Relaxed structures from a DFT study of the gas-phase ligand exchange SiHCl3 + TiCl4 → SiCl4 + TiHCl3

They can include metastable forms and fragments. Learned potentials proposed many of the starting structures.

A free molecule (3 Cl, 1 H and 1 Ti atoms, singlet), relaxed in ωB97X-D3(BJ):
5
pbc="F F F"
Ti 0.018 0.039 0.018
Cl -0.225 -0.266 2.142
Cl 2.055 -0.017 -0.697
Cl -1.223 1.583 -0.843
H -0.626 -1.339 -0.62
